Relaxed structures: Fm-3m NbN(100) on Imm2 SrSi6N8(100)

9 cells of NbN(100) on 2 of SrSi6N8(100), with [01-1] along [010]; the film is strained by +2.9% and −0.8% in the plane and −0.1% along its normal. The learned potential PET-MAD placed the film on the substrate, for up to three pairs of terminations. DFT then relaxed up to 6 Å on each side of the interface, with the rest of the substrate held and the rest of the film rigid, and the same atoms of each slab alone.

The strained slab of Fm-3m NbN(100) alone (54 N and 54 Nb atoms), relaxed in r2SCAN+rVV10:
108
Lattice="0 9.2684 0 -9.6134 0 0 0 0 25.6" pbc="T T F"
N -2.516 3.047 7.009
N -2.513 6.122 7.015
N -5.706 3.046 7.075
N -5.705 6.12 7.075
N -5.687 9.217 7.121
N -2.647 9.218 7.061
Nb -4.115 1.549 7.391
N -8.98 3.051 7.425
Nb -4.054 4.585 7.413
N -8.975 6.117 7.427
Nb -4.114 7.62 7.394
N -8.995 9.218 7.409
Nb -1.079 1.445 7.483
Nb -7.23 1.47 7.536
Nb -7.186 4.585 7.49
Nb -1.025 4.579 7.457
Nb -7.227 7.692 7.536
Nb -1.075 7.729 7.484
Nb -2.665 3.014 9.343
Nb -2.664 6.153 9.345
Nb -5.85 2.967 9.375
Nb -5.853 6.199 9.376
Nb -5.894 9.221 9.402
Nb -2.493 9.214 9.368
N -4.199 1.422 9.463
N -0.961 1.602 9.544
N -4.246 4.583 9.494
N -1.126 4.583 9.498
N -0.959 7.562 9.545
N -4.203 7.742 9.466
N -7.516 1.509 9.633
Nb -9.012 3.223 9.597
N -7.302 4.583 9.594
Nb -9.013 5.945 9.597
N -7.514 7.66 9.633
Nb -9.141 9.217 9.63
N -2.496 3.027 11.573
N -5.679 3.059 11.597
N -5.688 6.105 11.598
N -2.493 6.141 11.576
N -5.642 9.22 11.609
N -2.631 9.213 11.594
Nb -0.971 1.373 11.735
Nb -0.931 4.582 11.713
Nb -0.966 7.792 11.738
Nb -7.204 1.473 11.827
Nb -4.081 1.552 11.809
N -8.966 2.994 11.763
Nb -7.231 4.574 11.831
Nb -4.042 4.585 11.811
N -8.961 6.17 11.766
Nb -4.08 7.608 11.806
Nb -7.203 7.7 11.827
N -8.864 9.219 11.758
N -7.669 1.497 13.878
N -4.465 1.497 13.878
N -1.26 1.497 13.878
Nb -9.271 3.042 13.878
Nb -6.067 3.042 13.878
Nb -2.863 3.042 13.878
N -7.669 4.587 13.878
N -4.465 4.587 13.878
N -1.26 4.587 13.878
Nb -9.271 6.131 13.878
Nb -6.067 6.131 13.878
Nb -2.863 6.131 13.878
N -7.669 7.676 13.878
N -4.465 7.676 13.878
N -1.26 7.676 13.878
Nb -9.271 9.221 13.878
Nb -6.067 9.221 13.878
Nb -2.863 9.221 13.878
N -9.266 3.045 16.036
N -6.062 3.045 16.036
N -2.857 3.045 16.036
N -9.266 6.135 16.036
N -6.062 6.135 16.036
N -2.857 6.135 16.036
N -9.266 9.224 16.036
N -6.062 9.224 16.036
N -2.857 9.224 16.036
Nb -7.665 1.499 16.208
Nb -4.461 1.499 16.208
Nb -1.256 1.499 16.208
Nb -7.665 4.588 16.208
Nb -4.461 4.588 16.208
Nb -1.256 4.588 16.208
Nb -7.665 7.678 16.208
Nb -4.461 7.678 16.208
Nb -1.256 7.678 16.208
Nb -9.269 3.044 18.131
Nb -6.065 3.044 18.131
Nb -2.86 3.044 18.131
Nb -9.269 6.133 18.131
Nb -6.065 6.133 18.131
Nb -2.86 6.133 18.131
Nb -9.269 9.223 18.131
Nb -6.065 9.223 18.131
Nb -2.86 9.223 18.131
N -7.663 1.5 18.399
N -4.459 1.5 18.399
N -1.254 1.5 18.399
N -7.663 4.59 18.399
N -4.459 4.59 18.399
N -1.254 4.59 18.399
N -7.663 7.679 18.399
N -4.459 7.679 18.399
N -1.254 7.679 18.399
